Relaxed structures from a DFT study of interstitial Ge in Si (Fd-3m)

They can include metastable forms and reference structures, such as a clean host or a free molecule. Learned potentials proposed many of the starting structures, and made any amorphous part.

A periodic cell (GeSi256), relaxed in DD-r2SCAN (8.5% exact exchange):
257
Lattice="-10.8755 10.8755 10.8755 10.8755 -10.8755 10.8755 10.8755 10.8755 -10.8755" pbc="T T T"
Si 9.515 9.515 -9.516
Si 8.155 10.874 -8.155
Si 6.797 9.513 -6.796
Si 12.228 9.516 -6.803
Si 9.514 12.234 -6.797
Si 5.437 5.437 -5.437
Si 10.877 5.439 -5.431
Si 8.158 8.154 -5.438
Si 13.585 8.154 -5.444
Si 5.436 10.872 -5.436
Si 10.872 10.874 -5.439
Si 8.155 13.593 -5.437
Si 4.077 4.078 -4.077
Si 9.518 4.08 -4.074
Si 14.958 4.088 -4.067
Si 6.799 6.797 -4.079
Si 12.233 6.799 -4.075
Si 4.077 9.51 -4.075
Si 9.515 9.515 -4.078
Si 6.797 12.233 -4.078
Si 4.078 14.953 -4.078
Si 5.438 2.718 -2.72
Si 10.877 2.72 -2.716
Si 16.316 2.72 -2.713
Si 2.722 5.442 -2.72
Si 8.157 5.439 -2.717
Si 13.594 5.443 -2.713
Si 5.441 8.152 -2.715
Si 10.875 8.158 -2.718
Si 2.736 10.908 -2.727
Si 8.156 10.875 -2.718
Si 5.443 13.598 -2.719
Si 2.719 16.313 -2.719
Si 14.955 1.36 -1.355
Si 1.364 4.079 -1.365
Si 6.81 4.066 -1.36
Si 12.235 4.079 -1.357
Si 4.108 6.772 -1.354
Si 9.517 6.798 -1.359
Si 1.479 9.414 -1.431
Si 6.799 9.515 -1.359
Si 9.515 12.23 -1.354
Si 1.357 14.956 -1.358
Si 4.078 17.67 -1.358
Si 4.096 12.24 -1.349
Si 10.876 -0.003 0.001
Si 16.314 0 0.003
Si 2.718 2.719 -0.004
Si 8.164 2.711 -0.001
Si 13.59 2.715 0.002
Si 0 5.425 0
Si 5.459 5.419 0.001
Si 10.876 5.439 0
Si 16.301 5.428 0.001
Si 2.766 8.13 0.045
Si 8.159 8.159 -0.001
Si 5.45 10.873 0.011
Si 10.876 10.873 0.001
Si 2.737 13.61 -0.008
Si -0.001 16.315 0
Si 2.716 19.029 -0.003
Si 0.844 10.17 0.845
Si 1.348 1.363 1.349
Si 9.516 -1.36 1.359
Si 14.954 -1.359 1.361
Si 6.796 1.358 1.355
Si 12.232 1.357 1.36
Si 17.672 1.359 1.362
Si -1.366 4.079 1.365
Si 4.081 4.075 1.355
Si 9.517 4.079 1.357
Si 14.946 4.071 1.361
Si 1.363 6.774 1.364
Si 6.801 6.8 1.356
Si 12.234 6.798 1.36
Si 4.098 9.534 1.392
Si 9.516 9.517 1.36
Si 6.804 12.239 1.367
Si -1.359 14.956 1.358
Si 4.09 14.958 1.367
Si 1.36 17.671 1.36
Si -1.432 9.414 1.48
Si 1.463 12.314 1.464
Si 10.876 -2.718 2.718
Si 2.696 -0.001 2.697
Si 8.153 -0.001 2.714
Si 13.594 0 2.72
Si -0.005 2.719 2.719
Si 5.434 2.717 2.712
Si 10.875 2.72 2.716
Si 16.312 2.718 2.721
Si -2.72 5.442 2.723
Si 2.723 5.426 2.724
Si 8.158 5.444 2.711
Si 13.595 5.439 2.719
Si 5.454 8.159 2.73
Si 10.877 8.161 2.716
Si -2.728 10.908 2.737
Si 8.161 10.876 2.723
Si -0.009 13.61 2.738
Si 5.454 13.601 2.732
Si -2.72 16.313 2.719
Si 2.719 16.312 2.72
Si -0.004 19.029 2.717
Si 0.044 8.13 2.766
Si 2.805 10.922 2.806
Si 4.043 1.363 4.043
Si 4.078 -4.078 4.078
Si 9.518 -4.076 4.076
Si 14.956 -4.077 4.077
Si 6.784 -1.359 4.064
Si 12.234 -1.359 4.077
Si 9.509 1.365 4.07
Si 14.953 1.357 4.08
Si -4.078 4.078 4.078
Si 1.354 4.075 4.082
Si 6.79 4.091 4.062
Si 12.234 4.079 4.076
Si -1.355 6.772 4.109
Si 4.078 6.802 4.079
Si 9.517 6.804 4.071
Si -4.076 9.51 4.078
Si 1.392 9.534 4.098
Si 6.81 9.518 4.091
Si -1.35 12.24 4.097
Si -4.078 14.953 4.079
Si 1.366 14.958 4.09
Si -1.358 17.67 4.079
Si 4.156 12.255 4.156
Si 5.439 -5.435 5.44
Si 8.146 -2.716 5.423
Si 13.593 -2.72 5.435
Si 5.381 -0.005 5.382
Si 10.865 -0.001 5.426
Si 2.711 2.717 5.435
Si 8.142 2.731 5.414
Si 13.594 2.72 5.436
Si -5.438 5.437 5.438
Si 5.435 5.442 5.436
Si 10.873 5.447 5.424
Si -2.716 8.152 5.442
Si 8.165 8.156 5.443
Si 13.592 8.155 5.439
Si -5.436 10.872 5.437
Si -2.72 13.598 5.444
Si 0.001 5.419 5.46
Si 2.729 8.159 5.454
Si 0.01 10.873 5.451
Si 5.484 10.872 5.485
Si 2.731 13.601 5.454
Si 6.699 1.393 6.7
Si 9.52 -6.797 6.796
Si 6.797 -4.074 6.798
Si 12.235 -4.091 6.778
Si 4.063 -1.359 6.785
Si 9.482 -1.337 6.779
Si 1.354 1.358 6.797
Si 12.225 1.361 6.785
Si -1.361 4.066 6.811
Si 4.061 4.091 6.791
Si 9.506 4.093 6.774
Si -4.08 6.797 6.8
Si 1.355 6.8 6.802
Si 6.796 6.8 6.797
Si 12.233 6.795 6.797
Si -6.797 9.513 6.798
Si -1.36 9.515 6.8
Si 4.09 9.518 6.811
Si 9.521 9.517 6.802
Si -4.079 12.233 6.798
Si 1.366 12.239 6.805
Si 6.826 12.239 6.826
Si 8.041 0.063 8.042
Si 5.422 -2.716 8.146
Si 10.845 -2.725 8.129
Si 5.414 2.731 8.143
Si 10.882 2.751 8.123
Si 10.878 -8.156 8.156
Si 8.154 -5.444 8.155
Si 2.713 -0.001 8.153
Si -0.002 2.711 8.165
Si -2.718 5.439 8.158
Si 2.71 5.444 8.159
Si 8.153 5.439 8.154
Si -5.439 8.154 8.159
Si -0.002 8.159 8.159
Si 5.443 8.156 8.165
Si 10.877 8.154 8.158
Si -8.156 10.874 8.156
Si -2.719 10.875 8.157
Si 2.723 10.876 8.162
Si 8.174 10.875 8.174
Si 9.365 1.496 9.365
Si 9.523 -9.512 9.524
Si 6.795 -6.797 9.521
Si 4.075 -4.076 9.519
Si 9.515 -4.093 9.516
Si 1.358 -1.36 9.516
Si 6.778 -1.337 9.482
Si 4.069 1.365 9.51
Si -4.075 4.08 9.518
Si 1.356 4.079 9.517
Si 6.773 4.093 9.507
Si -1.36 6.798 9.518
Si 4.07 6.804 9.517
Si 9.514 6.797 9.515
Si -9.516 9.515 9.516
Si -4.079 9.515 9.516
Si 1.359 9.517 9.517
Si 6.801 9.517 9.522
Si -6.797 12.234 9.514
Si -1.355 12.23 9.516
Ge 9.99 -0.697 9.991
Si 8.128 -2.725 10.845
Si 8.156 -8.156 10.879
Si 2.717 -2.718 10.877
Si 5.425 -0.001 10.866
Si -2.716 2.72 10.878
Si 2.715 2.72 10.875
Si 8.122 2.751 10.883
Si -5.432 5.439 10.878
Si -0.001 5.439 10.877
Si 5.423 5.447 10.874
Si -2.719 8.158 10.875
Si 2.715 8.161 10.877
Si 8.157 8.154 10.878
Si -5.44 10.874 10.873
Si 10.873 10.874 10.874
Si 6.777 -4.091 12.236
Si 4.076 -1.359 12.235
Si 1.359 1.357 12.233
Si 6.784 1.361 12.226
Si -1.358 4.079 12.236
Si 4.075 4.079 12.235
Si -4.076 6.799 12.234
Si 1.359 6.798 12.235
Si 6.796 6.795 12.233
Si -6.803 9.516 12.229
Si 5.434 -2.72 13.594
Si 2.719 0 13.595
Si 0.001 2.715 13.591
Si 5.435 2.72 13.595
Si -2.714 5.443 13.594
Si 2.718 5.439 13.595
Si -5.445 8.154 13.586
Si 5.439 8.155 13.593
Si 1.36 4.071 14.947
Si 4.077 -4.077 14.957
Si 1.36 -1.359 14.954
Si -1.356 1.36 14.956
Si 4.079 1.357 14.954
Si -4.068 4.088 14.959
Si 0.002 0 16.315
Si -2.713 2.72 16.317
Si 2.72 2.718 16.313
Si 0 5.428 16.302
Si 1.361 1.359 17.673

A periodic cell (GeSi256, charge +2), relaxed in r2SCAN:
257
Lattice="-10.8885 10.8885 10.8885 10.8885 -10.8885 10.8885 10.8885 10.8885 -10.8885" pbc="T T T"
Si 8.156 8.157 -5.435
Si 6.796 6.797 -4.075
Si 12.24 6.779 -4.057
Si 9.506 9.507 -4.058
Si 6.779 12.241 -4.057
Si 10.889 2.719 -2.721
Si 8.169 5.443 -2.721
Si 13.616 5.429 -2.707
Si 5.442 8.17 -2.721
Si 10.893 8.161 -2.708
Si 8.16 10.894 -2.708
Si 5.428 13.617 -2.707
Si 9.528 1.36 -1.361
Si 14.964 1.363 -1.365
Si 6.809 4.083 -1.361
Si 12.246 4.076 -1.354
Si 4.082 6.81 -1.361
Si 9.524 6.801 -1.355
Si 6.8 9.525 -1.355
Si 4.075 12.247 -1.354
Si 2.799 2.8 -0.078
Si 5.458 0.005 -0.005
Si 10.888 0 0
Si 8.171 2.724 -0.002
Si 13.608 2.718 0.004
Si 10.889 5.443 0.003
Si 0.004 5.459 -0.005
Si 5.458 5.46 -0.007
Si 2.723 8.172 -0.002
Si 8.169 8.17 0.002
Si -0.001 10.888 0
Si 5.442 10.89 0.003
Si 2.717 13.609 0.004
Si 1.44 1.441 1.282
Si 17.667 1.382 1.34
Si 1.381 17.668 1.34
Si 9.529 -1.36 1.362
Si 14.961 -1.362 1.361
Si 6.814 1.361 1.361
Si 12.246 1.36 1.362
Si 4.108 4.109 1.369
Si 9.528 4.083 1.362
Si 14.964 4.087 1.359
Si 1.36 6.815 1.361
Si 6.811 6.812 1.364
Si 12.247 6.805 1.362
Si -1.361 9.53 1.362
Si 4.082 9.529 1.362
Si 9.527 9.528 1.364
Si 1.359 12.247 1.362
Si 6.805 12.248 1.362
Si -1.362 14.962 1.361
Si 4.086 14.965 1.359
Si 5.458 -2.727 2.728
Si 10.888 -2.722 2.722
Ge -0.001 0 2.722
Si 2.793 0 2.722
Si 8.171 0 2.722
Si 13.604 0 2.722
Si 18.982 0 2.722
Si 5.458 2.728 2.717
Si 10.888 2.722 2.722
Si 16.317 2.727 2.728
Si -0.001 2.794 2.722
Si 8.169 5.446 2.72
Si 13.606 5.446 2.724
Si -2.728 5.459 2.728
Si 2.727 5.459 2.717
Si -0.001 8.172 2.722
Si 5.445 8.17 2.72
Si 10.888 8.167 2.722
Si -2.723 10.888 2.722
Si 2.721 10.888 2.722
Si 8.166 10.889 2.722
Si -0.001 13.605 2.722
Si 5.445 13.607 2.724
Si 2.727 16.318 2.728
Si -0.001 18.983 2.722
Si 9.528 -4.083 4.082
Si 14.964 -4.087 4.085
Si 6.814 -1.361 4.083
Si 12.246 -1.36 4.082
Si 17.667 -1.382 4.104
Si 4.108 1.382 4.104
Si 9.529 1.36 4.082
Si 14.961 1.361 4.084
Si 1.381 4.109 4.104
Si 6.811 4.087 4.085
Si 12.247 4.083 4.082
Si -1.362 6.815 4.083
Si 4.086 6.812 4.085
Si 9.528 6.805 4.082
Si 1.359 9.53 4.082
Si 6.805 9.529 4.082
Si -1.361 12.247 4.082
Si 4.082 12.248 4.082
Si 1.361 14.962 4.084
Si -1.383 17.668 4.104
Si 1.44 -1.441 4.163
Si -1.442 1.441 4.163
Si 10.889 -5.443 5.441
Si 8.171 -2.724 5.446
Si 13.608 -2.718 5.44
Si 5.458 -0.005 5.45
Si 10.888 0 5.444
Si 16.317 0.005 5.45
Si 8.167 2.718 5.44
Si 13.604 2.724 5.446
Si 5.444 5.445 5.441
Si 10.886 5.443 5.441
Si -0.006 5.459 5.449
Si -2.725 8.172 5.446
Si 2.717 8.168 5.44
Si 8.164 8.165 5.439
Si -0.001 10.889 5.444
Si 5.442 10.887 5.441
Si -2.719 13.609 5.44
Si 2.723 13.605 5.446
Si 0.005 16.318 5.45
Si 2.799 -2.8 5.522
Si -0.001 0 5.516
Si 2.73 2.731 5.453
Si -2.801 2.8 5.522
Si 6.809 -4.083 6.805
Si 12.246 -4.076 6.798
Si 4.108 -1.353 6.831
Si 9.528 -1.36 6.805
Si 14.964 -1.363 6.809
Si 1.381 1.382 6.831
Si 6.811 1.363 6.809
Si 12.247 1.36 6.805
Si -1.354 4.109 6.831
Si 4.091 4.092 6.814
Si 9.529 4.076 6.798
Si 14.966 4.083 6.805
Si -4.084 6.81 6.805
Si 1.362 6.812 6.809
Si 6.805 6.806 6.801
Si 12.251 6.801 6.799
Si -1.361 9.529 6.805
Si 4.075 9.53 6.798
Si 9.526 9.527 6.795
Si -4.077 12.247 6.798
Si 1.359 12.248 6.805
Si 6.8 12.252 6.799
Si -1.364 14.965 6.809
Si 4.082 14.967 6.805
Si 8.169 -5.443 8.165
Si 13.616 -5.429 8.151
Si 5.458 -2.729 8.182
Si 10.889 -2.719 8.165
Si 2.727 -0.006 8.181
Si 8.169 -0.002 8.168
Si 13.606 0.002 8.168
Si -0.006 2.727 8.181
Si 5.445 2.719 8.167
Si 10.886 2.719 8.165
Si 2.718 5.445 8.167
Si 8.159 5.429 8.151
Si 13.606 5.443 8.165
Si -2.73 5.459 8.182
Si -5.444 8.17 8.165
Si -0.003 8.17 8.168
Si 5.428 8.159 8.151
Si 10.882 8.161 8.152
Si -2.72 10.89 8.165
Si 2.718 10.887 8.165
Si 8.16 10.883 8.152
Si -5.43 13.617 8.151
Si 5.442 13.607 8.165
Si 6.796 -6.797 9.519
Si 12.24 -6.779 9.502
Si 4.082 -4.083 9.532
Si 9.524 -4.077 9.523
Si 1.36 -1.361 9.537
Si 6.811 -1.358 9.534
Si 12.247 -1.36 9.528
Si -1.362 1.361 9.537
Si 4.086 1.363 9.534
Si 9.528 1.36 9.528
Si -4.084 4.083 9.532
Si 1.362 4.087 9.534
Si 6.805 4.079 9.528
Si 12.251 4.077 9.523
Si -6.798 6.797 9.519
Si -1.359 6.812 9.534
Si 4.078 6.806 9.528
Si 9.535 6.779 9.502
Si -4.078 9.525 9.523
Si 1.359 9.529 9.528
Si 6.779 9.536 9.502
Si -6.78 12.241 9.502
Si 8.088 8.089 10.811
Si 8.156 -8.157 10.879
Si 5.442 -5.443 10.892
Si 2.723 -2.724 10.894
Si 8.169 -2.72 10.892
Si -0.001 0 10.894
Si 5.445 -0.002 10.892
Si -2.725 2.724 10.894
Si 2.717 2.718 10.89
Si 8.164 2.717 10.887
Si -5.444 5.443 10.892
Si -0.003 5.446 10.892
Si 5.428 5.429 10.882
Si 10.882 5.43 10.883
Si -8.158 8.157 10.879
Si -2.721 8.17 10.892
Si 2.716 8.165 10.887
Si 5.429 10.883 10.883
Si 9.506 -6.78 12.229
Si 6.8 -4.077 12.247
Si -4.078 6.801 12.247
Si 9.447 9.448 12.17
Si -6.78 9.507 12.229
Si 4.082 -1.36 12.251
Si 1.359 1.36 12.252
Si 6.805 1.36 12.251
Si -1.361 4.083 12.251
Si 4.075 4.076 12.252
Si 1.359 6.805 12.251
Si 6.779 6.779 12.258
Si 5.442 -2.719 13.612
Si 2.721 0 13.611
Si -0.001 2.722 13.61
Si 5.442 2.719 13.609
Si -2.72 5.443 13.612
Si 2.718 5.443 13.609
Si 8.16 5.43 13.605
Si 5.429 8.161 13.605
Si 6.778 -6.779 14.963
Si 4.075 -4.076 14.969
Si 1.359 -1.36 14.969
Si 6.805 -1.36 14.97
Si -1.361 1.36 14.969
Si 4.082 1.36 14.97
Si -4.077 4.076 14.969
Si 1.359 4.083 14.97
Si 6.8 4.077 14.974
Si -6.78 6.779 14.963
Si 5.428 -5.429 16.34
Si 2.717 -2.718 16.331
Si -0.001 0 16.327
Si 5.445 0.002 16.33
Si -2.719 2.718 16.331
Si 2.723 2.724 16.327
Si -5.43 5.429 16.34
Si 5.442 5.443 16.329
Si 4.086 -1.363 17.687
Si 1.36 1.361 17.684
Si -1.364 4.087 17.687
Si 4.082 4.083 17.689
Si 2.727 0.005 19.04
Si 0.004 2.727 19.04
Si 1.381 -1.382 20.39
Si -1.383 1.382 20.39
Si -0.001 0 21.705

A periodic cell (GeSi256), relaxed in r2SCAN:
257
Lattice="-10.8885 10.8885 10.8885 10.8885 -10.8885 10.8885 10.8885 10.8885 -10.8885" pbc="T T T"
Si 9.526 9.526 -9.527
Si 8.165 10.887 -8.165
Si 6.805 9.524 -6.805
Si 12.242 9.527 -6.811
Si 9.525 12.249 -6.805
Si 13.601 8.164 -5.451
Si 5.443 5.444 -5.443
Si 10.89 5.445 -5.438
Si 8.168 8.164 -5.445
Si 5.443 10.885 -5.442
Si 10.885 10.887 -5.445
Si 8.165 13.61 -5.443
Si 4.082 4.084 -4.082
Si 9.529 4.085 -4.079
Si 14.975 4.092 -4.072
Si 6.807 6.806 -4.084
Si 12.248 6.807 -4.08
Si 4.083 9.521 -4.08
Si 9.526 9.526 -4.083
Si 6.805 12.248 -4.083
Si 4.083 14.971 -4.082
Si 5.445 2.721 -2.723
Si 10.89 2.723 -2.719
Si 16.335 2.723 -2.716
Si 2.725 5.449 -2.723
Si 8.167 5.445 -2.72
Si 13.61 5.449 -2.716
Si 5.448 8.162 -2.718
Si 10.888 8.168 -2.721
Si 2.74 10.922 -2.731
Si 8.166 10.888 -2.722
Si 5.45 13.615 -2.722
Si 2.722 16.332 -2.723
Si 14.973 1.362 -1.356
Si 1.366 4.084 -1.366
Si 6.818 4.071 -1.362
Si 12.25 4.084 -1.359
Si 4.113 6.781 -1.356
Si 9.528 6.806 -1.36
Si 1.481 9.428 -1.431
Si 6.807 9.527 -1.361
Si 9.527 12.245 -1.356
Si 4.101 12.255 -1.351
Si 1.358 14.973 -1.36
Si 4.083 17.691 -1.359
Si 10.889 -0.003 0.001
Si 16.334 0 0.003
Si 2.721 2.722 -0.004
Si 8.174 2.714 -0.001
Si 13.606 2.718 0.002
Si -0.001 5.431 0
Si 5.465 5.426 0.002
Si 10.889 5.445 0
Si 16.321 5.435 0.001
Si 2.769 8.14 0.046
Si 8.168 8.168 -0.001
Si 5.456 10.886 0.011
Si 10.888 10.886 0.001
Si 2.74 13.625 -0.008
Si -0.001 16.334 0
Si 2.72 19.052 -0.003
Si 0.845 10.179 0.846
Si 9.527 -1.362 1.361
Si 14.971 -1.361 1.362
Si 1.349 1.365 1.35
Si 6.804 1.36 1.357
Si 12.247 1.358 1.362
Si 17.693 1.361 1.364
Si -1.367 4.084 1.367
Si 4.086 4.08 1.356
Si 9.528 4.084 1.359
Si 14.965 4.077 1.363
Si 1.365 6.781 1.366
Si 6.809 6.808 1.358
Si 12.249 6.806 1.362
Si 4.104 9.545 1.395
Si 9.528 9.529 1.361
Si 6.812 12.254 1.369
Si -1.361 14.973 1.359
Si 4.094 14.975 1.368
Si 1.361 17.692 1.362
Si -1.432 9.428 1.482
Si 1.463 12.327 1.464
Si 10.889 -2.721 2.721
Si 2.699 -0.001 2.7
Si 8.162 -0.001 2.717
Si 13.61 0 2.723
Si -0.005 2.722 2.722
Si 5.441 2.721 2.715
Si 10.888 2.724 2.719
Si 16.332 2.722 2.725
Si -2.723 5.449 2.726
Si 2.727 5.432 2.728
Si 13.611 5.445 2.722
Si 8.168 5.451 2.714
Si 5.461 8.168 2.734
Si 10.889 8.171 2.719
Si -2.732 10.922 2.741
Si 8.171 10.889 2.727
Si -0.009 13.625 2.741
Si 5.46 13.617 2.735
Si -2.724 16.332 2.723
Si 2.723 16.331 2.723
Si -0.003 19.052 2.72
Si 0.045 8.14 2.769
Si 2.807 10.933 2.807
Si 4.048 1.365 4.048
Si 4.082 -4.083 4.083
Si 9.53 -4.081 4.081
Si 14.974 -4.082 4.082
Si 6.792 -1.36 4.069
Si 12.249 -1.361 4.082
Si 9.52 1.366 4.075
Si 14.971 1.359 4.084
Si -4.083 4.084 4.083
Si 1.355 4.08 4.087
Si 6.799 4.096 4.067
Si 12.249 4.084 4.081
Si -1.357 6.781 4.114
Si 4.083 6.81 4.084
Si 9.528 6.812 4.076
Si -4.081 9.521 4.084
Si 1.394 9.545 4.104
Si 6.819 9.529 4.096
Si -1.352 12.255 4.102
Si -4.083 14.971 4.084
Si 1.367 14.975 4.095
Si -1.36 17.691 4.083
Si 4.159 12.268 4.16
Si 5.446 -5.441 5.447
Si 8.155 -2.72 5.429
Si 13.61 -2.723 5.441
Si 5.388 -0.004 5.388
Si 10.878 -0.001 5.432
Si 2.714 2.721 5.442
Si 8.152 2.735 5.421
Si 13.61 2.724 5.442
Si -5.444 5.444 5.444
Si 5.441 5.448 5.442
Si 10.886 5.453 5.431
Si -2.719 8.162 5.448
Si 13.608 8.165 5.446
Si -5.443 10.885 5.444
Si 0.001 5.426 5.466
Si 2.733 8.168 5.461
Si 8.174 8.166 5.45
Si 0.01 10.886 5.457
Si 5.49 10.885 5.491
Si -2.723 13.615 5.451
Si 2.734 13.617 5.46
Si 6.707 1.395 6.708
Si 9.531 -6.805 6.804
Si 6.805 -4.079 6.806
Si 12.25 -4.094 6.786
Si 4.068 -1.36 6.793
Si 9.493 -1.339 6.786
Si 1.356 1.36 6.805
Si 12.239 1.362 6.793
Si -1.363 4.071 6.819
Si 4.067 4.096 6.799
Si 9.518 4.098 6.782
Si -4.085 6.806 6.808
Si 1.357 6.808 6.81
Si 6.804 6.807 6.805
Si 12.247 6.803 6.805
Si -6.806 9.524 6.806
Si -1.362 9.527 6.808
Si 4.095 9.529 6.819
Si 9.533 9.528 6.811
Si -4.084 12.248 6.806
Si 1.368 12.254 6.813
Si 6.833 12.253 6.834
Si 10.857 -2.727 8.139
Si 8.051 0.062 8.051
Si 10.895 2.754 8.133
Si 10.891 -8.166 8.166
Si 8.164 -5.451 8.165
Si 5.428 -2.72 8.156
Si 2.716 -0.001 8.163
Si -0.002 2.714 8.175
Si 5.42 2.735 8.153
Si -2.721 5.445 8.168
Si 8.163 5.445 8.164
Si 2.713 5.451 8.169
Si -5.446 8.164 8.169
Si -0.002 8.168 8.169
Si 5.449 8.166 8.175
Si 10.89 8.164 8.168
Si -8.166 10.887 8.166
Si -2.722 10.888 8.167
Si 2.726 10.889 8.172
Si 8.183 10.888 8.184
Si 9.377 1.497 9.377
Si 9.534 -9.524 9.535
Si 6.803 -6.805 9.532
Si 4.08 -4.081 9.53
Si 9.526 -4.098 9.527
Si 1.36 -1.362 9.528
Si 6.785 -1.339 9.494
Si 4.074 1.366 9.521
Si -4.079 4.085 9.53
Si 1.358 4.084 9.529
Si 6.781 4.098 9.519
Si -1.361 6.806 9.529
Si 4.075 6.812 9.529
Si 9.525 6.805 9.526
Si -9.528 9.526 9.527
Si -4.084 9.526 9.527
Si 1.361 9.529 9.529
Si 6.81 9.528 9.533
Si -6.806 12.249 9.526
Si -1.357 12.245 9.528
Ge 9.997 -0.705 9.998
Si 8.165 -8.166 10.892
Si 2.72 -2.721 10.89
Si 8.139 -2.727 10.858
Si 5.431 -0.001 10.879
Si -2.72 2.723 10.891
Si 2.719 2.724 10.889
Si 8.132 2.754 10.896
Si -5.439 5.445 10.891
Si -0.001 5.445 10.89
Si 5.43 5.453 10.887
Si -2.722 8.168 10.889
Si 2.718 8.171 10.89
Si 8.167 8.164 10.891
Si -5.446 10.887 10.886
Si 10.886 10.887 10.887
Si 4.081 -1.361 12.25
Si 1.361 1.358 12.248
Si 6.793 1.362 12.24
Si 4.08 4.084 12.249
Si -4.081 6.807 12.249
Si 1.361 6.806 12.25
Si 6.804 6.803 12.248
Si -6.812 9.527 12.243
Si 6.786 -4.094 12.251
Si -1.36 4.084 12.251
Si 5.441 -2.723 13.61
Si 2.722 0 13.611
Si 0.001 2.718 13.607
Si 5.441 2.724 13.611
Si -2.717 5.449 13.611
Si 2.721 5.445 13.612
Si -5.452 8.164 13.602
Si 5.445 8.165 13.609
Si 4.081 -4.082 14.974
Si 1.362 -1.361 14.972
Si -1.357 1.362 14.974
Si 4.084 1.359 14.972
Si -4.073 4.092 14.976
Si 1.362 4.077 14.966
Si 0.002 0 16.334
Si -2.717 2.723 16.336
Si 2.724 2.722 16.333
Si 0 5.435 16.322
Si 1.363 1.361 17.694
